Relaxed structures: amorphous B56Al44 oxynitride with 19% N

A learned potential made each cell by melting and quenching, and DFT then relaxed it at 0 K.

A cell of the glass, with its volume free (Al19B24N11O48), relaxed in r2SCAN+rVV10:
102
Lattice="10.5476 0 0 0 10.5476 0 0 0 10.5476" pbc="T T T"
O 7.496 5.02 0.052
O 4.446 7.096 0.087
O 5.373 0.27 0.497
B 2.228 1.485 0.543
B 2.589 3.874 0.497
Al 5.699 4.066 0.462
B 0.088 4.743 0.492
B 10.277 7.296 0.636
B 7.765 2.042 0.837
O 1.418 4.589 0.752
O 6.602 2.668 0.904
O 3.77 4.516 0.861
O 10.02 5.945 0.882
N 7.533 7.754 1.104
Al 4.222 6.103 1.493
O 0.437 8.031 1.5
Al 7.485 5.994 1.582
O 5.814 5.384 1.733
B 5.249 0.409 1.812
O 1.656 1.583 1.76
O 8.583 1.638 1.844
O 4.453 1.375 2.349
Al 6.801 8.653 2.416
O 5.931 10.095 2.663
O 3.385 6.844 2.77
Al 0.521 8.517 3.122
O 8.011 5.715 3.317
Al 1.342 1.198 3.396
B 3.998 1.644 3.602
Al 8.27 1.661 3.568
O 6.714 2.292 3.649
N 0.246 10.291 3.625
B 3.021 7.612 3.793
O 9.429 8.403 3.856
B 9.507 9.846 3.927
B 5.827 3.181 4.037
O 3 0.774 4.121
O 6.871 8.123 4.087
O 8.267 10.474 4.127
O 0.909 2.7 4.189
O 1.601 7.56 4.207
N 4.454 2.786 4.299
O 6.193 4.469 4.402
B 7.355 5.142 4.403
O 3.748 8.506 4.443
B 10.4 3.144 4.853
Al 8.351 7.395 4.881
N 9.181 2.394 5.005
Al 6.807 9.686 5.03
Al 3.735 10.034 5.265
O 10.395 4.444 5.416
B 4.172 3.294 5.634
B 9.491 5.413 5.617
O 3.336 4.377 5.729
N 7.996 5.561 5.68
O 9.981 6.702 5.674
N 5.401 10.464 5.755
Al 1.127 7.142 5.903
O 7.963 8.713 6.189
B 8.744 2.003 6.274
O 7.547 1.396 6.573
O 4.879 2.811 6.712
N 2.585 10.215 6.693
B 2.944 5.054 6.833
O 2.118 6.087 6.789
Al 5.742 1.235 6.93
O 0.752 8.469 6.975
B 1.339 9.727 7.067
B 2.878 0.893 7.429
O 9.476 1.982 7.495
N 2.184 2.113 7.532
Al 7.399 5.693 7.488
B 8.104 8.593 7.557
O 5.69 5.56 7.714
O 0.473 10.469 7.871
Al 0.572 1.665 8.105
O 3.485 4.633 8.096
O 7.823 7.331 8.125
O 4.092 0.949 8.24
B 4.889 4.711 8.337
Al 8.132 0.88 8.401
O 8.392 4.634 8.445
N 8.553 9.555 8.545
O 6.403 0.795 8.568
Al 3.502 2.744 8.713
Al 10.439 9.006 8.837
O 5.187 3.753 9.292
Al 5.153 10.452 9.399
O 5.976 8.669 9.492
O 1.456 8.817 9.596
O 3.807 9.155 9.574
O 0.18 1.675 9.797
B 8.503 4.532 9.784
B 4.755 8.164 9.933
Al 7.781 8.199 9.869
O 8.399 1.835 10.041
O 9.699 7.809 10.008
B 2.475 9.57 9.957
B 9.72 2.453 10.14
N 2.744 2.63 10.386
N 9.696 3.863 10.39
O 2.472 0.22 10.546

A cell of the glass, with its volume free (Al18B23N11O45), relaxed in r2SCAN+rVV10:
97
Lattice="10.1154 0 0 0 10.1154 0 0 0 10.1154" pbc="T T T"
Al 5.716 0.128 0.222
O 3.526 2.959 0.23
O 7.306 7.67 0.314
Al 5.268 2.767 0.383
O 1.231 2.93 0.649
B 2.435 3.561 0.602
O 2.383 9.562 0.64
N 2.392 5.077 0.686
O 9.335 1.787 0.99
Al 4.236 5.673 1.09
B 7.865 6.957 1.317
B 0.387 2.238 1.413
B 1.26 5.736 1.404
O 1.189 7.144 1.351
O 5.56 1.481 1.547
O 7.755 5.661 1.598
O 5.116 9.258 1.636
O 5.121 4.238 1.687
B 2.149 9.614 1.955
O 4.155 7.046 2.124
O 0.37 5.104 2.191
O 8.778 7.705 2.192
B 4.23 8.368 2.179
N 0.841 9.711 2.544
Al 4.485 0.704 2.719
O 0.785 2.024 2.812
Al 8.883 5.025 2.837
Al 0.393 7.959 2.87
N 3.228 9.219 2.92
Al 6.167 4.464 3.006
O 7.834 3.605 3.116
O 3.197 1.944 3.17
B 0.364 0.665 3.319
B 8.253 8.357 3.366
O 7.03 8.777 3.435
B 2.051 2.441 3.632
O 6.181 5.887 3.964
O 1.742 7.574 4.078
O 5.391 0.71 4.222
O 9.307 8.472 4.246
B 2.523 8.87 4.177
B 7.394 3.051 4.333
O 8.546 5.862 4.313
O 5.984 3.265 4.38
O 9.811 0.682 4.456
B 7.279 6.194 4.728
N 1.745 3.072 4.87
O 1.09 5.418 4.923
Al 6.418 9.561 4.872
B 1.694 6.603 5.159
O 2.451 9.703 5.165
Al 5.094 2.059 5.324
O 8.076 2.537 5.303
B 9.399 9.651 5.304
B 0.945 4.142 5.505
O 5.224 8.516 5.565
O 7.965 9.95 5.72
N 7.051 6.919 5.952
B 2.329 2.396 6.055
O 2.345 6.984 6.242
B 5.713 7.462 6.211
N 3.654 2.252 6.358
O 0.097 9.387 6.386
Al 7.824 1.405 6.617
O 6.031 1.315 6.703
N 0.191 3.859 6.692
Al 1.689 10.006 6.728
O 1.287 1.728 6.871
B 8.009 7.167 6.984
O 9.25 6.71 7.092
B 0.071 2.492 7.194
O 5.016 6.978 7.321
Al 3.283 6.638 7.596
Al 4.412 1.218 7.695
Al 9.609 5.175 7.799
N 9.064 1.883 7.905
N 3.171 9.952 7.855
O 7.435 7.959 8.053
N 3.234 4.976 8.343
O 5.613 4.028 8.359
O 7.987 4.745 8.421
B 3.662 8.974 8.678
B 4.652 4.96 8.782
B 6.958 4.027 8.862
O 0.844 5.495 8.944
O 2.806 7.794 8.913
Al 5.951 7.35 8.998
B 2.133 5.175 9.218
O 4.988 8.882 9.216
O 5.129 1.406 9.255
Al 8.334 8.787 9.372
O 9.999 8.677 9.498
Al 8.378 1.762 9.629
N 5.118 5.946 9.691
O 7.488 0.175 9.785
O 7.082 3.059 9.881
Al 1.441 8.277 9.991

A cell of the glass, with its volume free (Al19B24N11O48), relaxed in r2SCAN+rVV10:
102
Lattice="10.1836 0 0 0 10.1836 0 0 0 10.1836" pbc="T T T"
B 1.572 9.011 0.015
O 5.369 7.082 0.07
B 9.628 0.952 0.178
Al 0.174 7.134 0.151
O 9.337 4.303 0.387
B 2.66 6.49 0.542
O 6.51 1.16 0.614
O 9.34 9.866 0.656
N 8.79 1.997 0.757
O 3.495 1.487 0.885
O 8.743 7.203 0.885
O 1.393 6.031 0.979
Al 3.67 3.312 1.133
O 6.022 9.261 1.246
B 9.213 3.224 1.251
N 1.078 8.614 1.366
O 1.931 3.619 1.486
O 7.131 5.823 1.529
B 5.993 0.41 1.601
O 3.353 6.944 1.616
Al 4.834 7.931 1.696
B 9.969 9.214 1.7
B 8.174 6.628 2.039
N 5.011 3.577 2.418
O 3.701 9.142 2.462
Al 3.407 0.674 2.631
O 5.298 1.05 2.605
O 9.608 3.43 2.602
O 1.643 1.16 2.668
Al 5.969 5.137 2.732
B 5.805 2.451 2.793
Al 2.295 8.037 2.8
Al 1.165 2.886 3.023
O 5.384 6.84 3.107
N 9.537 9.229 3.072
O 7.071 2.383 3.219
N 8.472 6.912 3.389
Al 0.649 0.163 3.814
B 9.217 8.082 3.845
Al 8.28 3.392 3.868
N 1.917 6.618 3.943
O 7.258 4.866 3.967
B 1.915 5.326 4.123
O 1.796 9.127 4.319
O 3.567 1.263 4.364
N 1.812 4.002 4.415
O 0.131 1.678 4.51
B 7.736 6.166 4.537
B 5.526 7.294 4.479
O 4.569 8.015 5.045
O 6.655 6.915 5.104
O 9.683 8.009 5.191
Al 1.416 7.7 5.386
B 3.818 0.682 5.456
O 8.96 3.318 5.478
B 9.97 2.265 5.75
O 8.616 5.838 5.71
B 1.988 3.689 5.857
O 6.781 1.736 6.258
B 9.438 6.937 6.28
O 0.983 2.885 6.435
O 0.603 6.502 6.535
N 4.052 0.117 6.625
O 2.994 4.063 6.651
Al 4.131 8.428 6.687
B 6.05 2.734 6.802
O 6.469 4.024 6.817
Al 8.175 4.41 6.751
O 2.455 7.936 6.827
O 9.573 1.405 6.854
O 7.578 9.376 6.933
Al 7.933 0.848 7.153
O 4.856 2.35 7.453
O 8.835 7.435 7.457
B 7.935 8.375 7.738
B 4.423 0.911 7.844
O 4.903 7.52 7.963
Al 1.572 6.94 8.073
Al 0.321 2.489 8.156
Al 3.365 3.303 8.235
O 9.022 3.669 8.185
O 3.165 1.465 8.652
O 5.142 0.163 8.763
O 7.745 0.992 8.926
O 1.643 3.512 8.928
O 7.731 5.501 8.94
O 0.408 5.922 9.035
B 4.421 7.067 9.13
O 7.387 8.35 9.069
O 0.894 8.359 9.185
B 8.223 4.251 9.302
O 0.351 1.226 9.414
N 3.058 6.622 9.363
Al 6.579 9.892 9.545
N 7.077 3.329 9.747
B 5.756 3.639 9.682
N 4.442 3.852 9.71
B 3.101 0.845 9.898
Al 7.171 6.764 9.977
O 2.693 9.733 9.975
B 7.563 1.95 10.091
Al 0.974 4.588 10.148

A cell of the glass, with its volume free (Al19B24N11O48), relaxed in r2SCAN+rVV10:
102
Lattice="10.2268 0 0 0 10.2268 0 0 0 10.2268" pbc="T T T"
O 6.34 1.482 0.215
O 8.752 5.134 0.241
B 0.451 2.001 0.311
O 5.043 9.834 0.413
O 8.608 9.923 0.41
Al 8.121 1.472 0.604
B 9.758 4.12 0.621
O 0.759 4.724 0.608
B 4.84 8.508 0.582
N 9.517 2.758 0.732
Al 0.055 9.615 0.879
O 0.91 0.947 1.173
N 3.617 4.621 1.234
O 0.862 8.137 1.209
O 3.68 2.058 1.257
Al 5.287 1.181 1.638
B 4.153 3.346 1.63
Al 7.952 5.575 1.801
Al 1.854 4.863 1.926
O 6.09 5.531 1.93
O 4.866 8.073 1.935
Al 4.351 6.24 2.215
O 2.411 6.61 2.171
O 7.888 1.091 2.34
Al 2.296 1.363 2.285
B 1.445 7.619 2.277
B 6.336 4.163 2.402
N 5.282 3.153 2.539
O 7.65 3.973 2.529
O 1.68 3.074 2.605
O 2.708 9.924 2.709
O 8.745 6.664 2.894
B 5.62 8.923 2.863
O 9.667 9.759 2.985
N 5.203 0.062 3.162
B 8.57 0.474 3.31
O 6.729 8.402 3.327
O 0.653 4.866 3.451
O 0.84 7.81 3.542
B 0.875 3.504 3.633
B 3.615 0.083 3.73
B 10.028 8.693 3.805
O 3.313 1.544 3.9
O 4.397 6.232 3.971
Al 4.363 2.891 4.251
Al 9.888 6.059 4.344
Al 7.685 7.376 4.341
Al 6.305 0.635 4.581
N 8.102 0.658 4.639
O 0.334 2.719 4.563
O 3.41 4.22 4.717
B 3.711 5.537 4.917
O 9.265 8.322 4.891
O 3.559 9.576 4.97
O 8.291 5.828 5.117
O 5.701 2.248 5.204
B 8.524 1.285 5.816
B 0.597 2.147 5.804
O 0.493 6.411 5.847
O 6.854 7.636 5.878
B 4.47 9.379 5.943
O 5.724 9.993 5.999
N 3.251 6.153 6.179
O 9.851 1.309 6.271
B 6.259 2.427 6.504
O 1.683 2.451 6.526
B 3.885 7.275 6.533
O 6.226 4.92 6.594
N 7.587 1.973 6.706
Al 7.389 6.154 6.69
Al 9.645 7.731 6.706
N 4.418 8.388 6.988
Al 1.639 6.14 7.184
Al 6.493 8.735 7.273
O 8.48 8.964 7.377
N 5.412 2.989 7.565
B 5.634 4.423 7.694
O 8.871 6.382 7.69
O 0.977 7.859 7.669
B 8.218 2.394 7.973
O 0.849 4.708 8.033
Al 1.638 3.089 8.119
O 8.476 3.685 8.174
O 6.533 7.177 8.309
B 4.446 2.366 8.383
Al 9.383 5.044 8.644
O 3.327 3.259 8.738
O 6.567 9.912 8.701
O 4.525 1.104 8.843
B 1.238 8.674 8.755
Al 8.557 9.884 8.844
O 8.516 1.439 8.906
N 5.272 5.188 8.873
O 2.7 6.231 8.902
B 5.548 6.581 9.008
O 0.266 9.485 9.233
B 3.231 7.442 9.343
O 2.486 8.583 9.337
O 1.05 2.115 9.371
B 5.666 0.462 9.463
Al 3.66 4.824 9.588
N 4.582 7.411 9.89

A cell of the glass, with its volume free (Al18B23N11O45), relaxed in r2SCAN+rVV10:
97
Lattice="10.1503 0 0 0 10.1503 0 0 0 10.1503" pbc="T T T"
O 9.744 2.044 0.07
O 4.635 9.78 0.202
Al 1.036 0.751 0.415
O 2.433 9.535 0.471
B 5.756 4.197 0.621
N 9.748 7.558 0.561
O 9.285 4.381 0.759
O 6.881 1.233 0.882
O 2.301 4.43 0.925
O 4.659 5.09 0.899
B 6.498 6.85 0.856
O 2.09 1.992 1.086
B 9.426 8.771 1.215
O 5.651 7.847 1.447
O 10.056 9.98 1.422
B 2.482 3.165 1.506
Al 9.22 5.971 1.491
Al 3.911 8.643 1.533
N 6.256 3.485 1.723
B 7.013 2.259 1.778
N 7.36 6.259 1.901
O 3.015 7.109 1.875
O 8.238 8.877 1.933
Al 3.573 5.379 2.455
O 3.339 3.354 2.65
Al 6.926 7.991 2.705
Al 8.508 0.234 2.92
N 7.899 1.981 2.882
Al 6.585 4.862 2.882
N 0.11 5.998 2.958
Al 1.57 7.118 2.985
O 4.152 9.429 3.048
O 5.066 5.694 3.445
B 0.941 5.031 3.578
B 3.747 2.458 3.657
O 2.288 5.557 3.698
O 1.358 8.585 3.844
O 7.027 9.536 3.789
O 3.173 1.263 3.867
B 7.997 2.744 4.043
O 0.729 3.779 4.072
B 3.643 10.113 4.067
O 7.445 4.071 4.266
O 6.38 7.477 4.339
O 9.622 10.084 4.264
O 4.749 2.951 4.447
B 5.227 6.59 4.61
B 0.646 9.316 4.735
B 6.667 8.8 4.884
O 4.079 7.286 4.989
O 8.68 2.273 5.149
O 3.549 9.6 5.366
B 5.464 2.475 5.548
Al 10.105 3.342 5.521
O 5.894 1.25 5.713
O 5.752 5.695 5.678
B 3.583 8.282 5.737
Al 9.565 0.704 5.962
Al 7.388 4.709 6.115
N 0.791 9.602 6.096
B 4.944 4.692 6.156
O 9.205 4.703 6.196
O 6.647 9.028 6.161
O 3.609 4.81 6.311
N 5.766 3.547 6.533
O 0.387 2.112 6.682
O 2.995 7.971 6.997
Al 6.588 0.386 7.111
B 2.836 4.361 7.36
O 1.527 4.497 7.387
N 8.457 0.579 7.542
Al 1.814 9.773 7.527
O 7.382 5.52 7.676
Al 10.006 4.993 7.758
B 3.806 7.402 8.014
O 5.103 7.837 8.009
Al 9.798 1.762 8.333
Al 5.378 3.121 8.288
B 8.337 9.461 8.318
O 5.722 1.425 8.417
O 3.316 10.114 8.388
O 3.606 3.843 8.487
O 9.358 8.609 8.52
O 9.398 3.576 8.642
O 0.001 6.416 8.62
O 0.902 0.552 8.777
B 6.248 7.912 8.781
N 6.938 9.212 8.766
B 6.774 5.466 8.879
O 3.272 6.569 8.924
B 9.743 7.503 9.288
N 6.233 4.231 9.418
N 6.629 6.751 9.595
B 3.403 9.884 9.696
Al 6.121 0.379 9.79
Al 3.349 5.101 9.811
B 9.464 3.392 10.057

A cell of the glass, with its volume free (Al19B24N11O48), relaxed in r2SCAN+rVV10:
102
Lattice="10.4252 0 0 0 10.4252 0 0 0 10.4252" pbc="T T T"
O 0.628 7.071 0.007
O 8.661 7.647 0.08
Al 0.457 0.657 0.28
O 7.818 2.176 0.286
B 2.548 3.687 0.318
O 2.714 5.045 0.623
B 4.172 8.441 0.623
Al 9.299 3.198 0.749
O 5.28 4.609 1.325
N 1.933 0.421 1.364
N 2.932 2.84 1.37
O 9.725 4.742 1.415
N 4.955 9.121 1.435
Al 6.657 9.887 1.354
O 9.621 0.303 1.497
B 2.788 1.483 1.673
B 7.536 1.927 1.666
Al 8.071 7.374 1.914
O 6.571 1.099 2.03
O 6.673 6.423 1.991
B 5.648 5.627 2.213
B 9.169 9.666 2.197
O 8.454 2.686 2.411
Al 3.66 4.244 2.412
N 7.932 9.087 2.368
B 9.895 5.33 2.613
N 9.564 6.723 2.712
O 3.727 1.008 2.837
O 10.367 8.998 2.836
Al 1.339 10.116 2.92
Al 4.176 9.639 2.971
O 4.671 5.665 3.206
B 10.413 7.672 3.226
O 2.606 8.831 3.344
O 2.275 4.833 3.385
O 4.377 3.153 3.842
B 1.267 4.038 3.794
B 4.136 1.841 3.854
N 10.306 4.615 3.857
O 1.51 2.736 4.126
Al 8.916 3.268 4.125
O 0.992 7.311 4.167
B 2.345 7.752 4.214
O 5.161 9.699 4.349
O 1.154 0.485 4.405
O 7.585 4.327 4.502
B 0.618 1.722 4.596
Al 4.246 5.77 4.987
O 3.244 7.196 4.984
N 9.771 2.04 5.14
O 4.307 1.323 5.162
Al 10.42 6.007 5.2
B 6.66 4.588 5.415
B 4.854 10.4 5.447
N 5.895 5.7 5.787
O 9.173 6.956 5.806
Al 4.458 2.975 5.967
O 3.548 4.485 6.147
O 6.229 3.274 6.155
O 1.102 5.607 6.445
O 6.915 8.622 6.507
N 4.965 10.025 6.772
Al 9.69 1.909 6.97
Al 8.258 7.696 6.994
B 5.678 8.765 7.012
O 10.345 10.13 6.979
B 7.085 2.761 7.168
O 8.354 3.134 7.195
B 1.538 6.422 7.415
Al 5.719 6.206 7.538
O 1.292 7.725 7.604
O 4.099 2.635 7.686
O 5.046 7.788 7.74
O 2.752 10.219 7.739
O 0.699 2.563 7.794
Al 1.294 9.417 7.819
B 4.052 10.423 7.848
Al 3.331 4.295 7.999
O 6.491 1.913 8.084
O 7.458 6.361 8.065
B 9.656 10.092 8.211
O 8.865 0.842 8.284
O 2.358 5.806 8.409
O 8.856 8.755 8.407
O 4.896 5.082 8.674
B 4.859 1.983 8.763
O 4.567 0.626 8.964
B 8.091 5.571 9.013
B 0.941 2.769 9.092
O 9.452 5.816 9.189
Al 7.46 1.035 9.315
O 0.314 9.98 9.293
O 2.242 3.416 9.373
B 8.195 8.779 9.68
O 7.437 4.698 9.8
O 5.108 2.704 9.901
B 9.814 6.822 10.038
Al 5.737 4.281 10.054
Al 2.209 6.433 10.076
N 7.317 9.78 10.055
N 0.184 2.409 10.244
O 3.366 7.717 10.405
